Crystal record: CuCd2AlTe4 (I-42m)

CuCd2AlTe4 was built from AgCd2AlTe4 (I-42m; itself a constructed crystal) by replacing Ag by Cu.

The geometry is from PBEsol (VASP, 520 eV cutoff) under symmetry constraints. Values from the hybrid HSE06 (VASP), the machine-learned potential MACE-MPA-0+D3(BJ) and r2SCAN (GPAW) follow a separate relaxation.

Computing times, on virtual CPUs of a shared Intel Xeon server
Method | k-points | One run
PBEsol (VASP) | 6×6×6 | not given
r2SCAN (GPAW) | 6×6×6 | 3.9 min on 8 CPUs
PBE0 (VASP) | 3×3×3 | not given
HSE06 (VASP) | 3×3×3 | not given
MACE-MPA-0+D3(BJ) | n/a | under 1 s on 1 CPU
One run is the wall time to compute the 8-atom cell from scratch, at fixed geometry with those k-points, plus any analysis of its bands, orbitals and charges, which differs between methods. Semilocal runs correct the energies, forces and stresses of PBE0 (VASP) and HSE06 (VASP) for a coarse k-mesh, and a single run's time leaves them out.

Spin-orbit coupling is left out of the properties listed below, though the crystal holds Te. The HSE06 k-mesh is coarse, which can put its gap about 0.05 eV off.

data_CuCd2AlTe4
_symmetry_space_group_name_H-M 'I-42m'
_symmetry_Int_Tables_number 121
_cell_length_a 6.217
_cell_length_b 6.217
_cell_length_c 12.583
_cell_angle_alpha 90
_cell_angle_beta 90
_cell_angle_gamma 90
loop_
_atom_site_label
_atom_site_fract_x
_atom_site_fract_y
_atom_site_fract_z
Al1 0 0 0.5
Cu1 0 0 0
Cd1 0 0.5 0.25
Te1 0.2451 0.2451 0.1123

Al has 4 Te at 2.65 Å; Cd has 4 Te at 2.80 Å; Cu has 4 Te at 2.58 Å.

Property | PBEsol | HSE06 | MACE-MPA-0+D3(BJ) | r2SCAN
Band gap (eV) | 0.80 | 1.79 | n/a | 1.31
Formation energy (eV/atom) | −0.324 | −0.538 | −0.288 | −0.487
Volume per atom (Å³) | 30.39 | 31.44 | 30.95 | 30.97
Bulk modulus (GPa) | 48 | n/a | 47 | 47
Harmonic-mean electron mass (m_e) | 0.077 | 0.121 | n/a | n/a
Harmonic-mean hole mass (m_e) | 0.18 | 0.28 | n/a | n/a

In PBEsol the gap is direct; the valence edge is mainly Te p and Cu d; the conduction edge is mainly Te s and Cd s. PBE0 typically makes a semiconductor's gap 0.5 eV too wide. The hybrid PBE0 in the program VASP disagrees on the band gap, giving 2.40 eV.

At 0 K, PBEsol finds no imaginary vibration at the zone centre.